Relaxed crystal structures

Ba2DyBiO6 (Fm-3m), relaxed in PBE:
{"group": "Fm-3m", "cell": {"a": 8.685}, "sites": [["Ba", "8c", 0.25, 0.25, 0.25], ["Dy", "4a", 0, 0, 0], ["Bi", "4b", 0.5, 0.5, 0.5], ["O", "24e", 0.2563, 0, 0]]}

Ba2CdTeO6 (Fm-3m), relaxed in PBE:
{"group": "Fm-3m", "cell": {"a": 8.462}, "sites": [["Ba", "8c", 0.25, 0.25, 0.25], ["Cd", "4a", 0, 0, 0], ["Te", "4b", 0.5, 0.5, 0.5], ["O", "24e", 0.2688, 0, 0]]}

Ba2LaBiO6 (P21/c), relaxed in PBE:
{"group": "P2_1/n", "cell": {"a": 6.268, "b": 6.28, "c": 8.856, "beta": 90.36}, "sites": [["Ba", "4e", 0.9924, 0.5243, 0.2509], ["La", "2a", 0, 0, 0], ["Bi", "2d", 0, 0, 0.5], ["O", "4e", 0.076, -0.0179, 0.264], ["O", "4e", 0.2941, 0.2326, -0.0419], ["O", "4e", 0.2354, -0.2905, -0.0401]]}

Ba2BiScO6 (Fm-3m), relaxed in PBE:
{"group": "Fm-3m", "cell": {"a": 8.458}, "sites": [["Ba", "8c", 0.25, 0.25, 0.25], ["Sc", "4a", 0, 0, 0], ["Bi", "4b", 0.5, 0.5, 0.5], ["O", "24e", 0.2493, 0, 0]]}

Ba2PbO4 (I4/mmm), relaxed in PBE:
{"group": "I4/mmm", "cell": {"a": 4.387, "c": 13.298}, "sites": [["Ba", "4e", 0, 0, 0.3557], ["Pb", "2a", 0, 0, 0], ["O", "4c", 0, 0.5, 0], ["O", "4e", 0, 0, 0.1642]]}

BaCoIO6 (P312), relaxed in PBE:
{"group": "P312", "cell": {"a": 5.115, "c": 5.869}, "sites": [["Ba", "1a", 0, 0, 0], ["Co", "1d", "1/3", "2/3", 0.5], ["I", "1f", "2/3", "1/3", 0.5], ["O", "6l", 0.3785, -0.0026, 0.316]]}

BaCu2O2 (I41/amd), relaxed in PBE:
{"group": "I4_1/amd", "origin": 2, "cell": {"a": 5.808, "c": 10.058}, "sites": [["Ba", "4a", 0, 0.75, 0.125], ["Cu", "8d", 0, 0, 0.5], ["O", "8e", 0, 0.25, 0.6133]]}

BaNiO3 (Pnma), relaxed in PBE:
{"group": "Pnma", "cell": {"a": 4.916, "b": 5.708, "c": 9.828}, "sites": [["Ba", "4c", 0.2476, 0.25, 0.0838], ["Ni", "4c", 0.0775, 0.25, 0.7499], ["O", "4c", 0.3293, 0.25, 0.6034], ["O", "8d", 0.1712, 0.5314, 0.3234]]}

Ba2BiScO6 (R-3), relaxed in PBE:
{"group": "R-3", "cell": {"a": 5.985, "c": 14.624}, "sites": [["Ba", "6c", 0, 0, 0.25], ["Sc", "3a", 0, 0, 0], ["Bi", "3b", 0, 0, 0.5], ["O", "18f", 0.1915, 0.3325, 0.083]]}
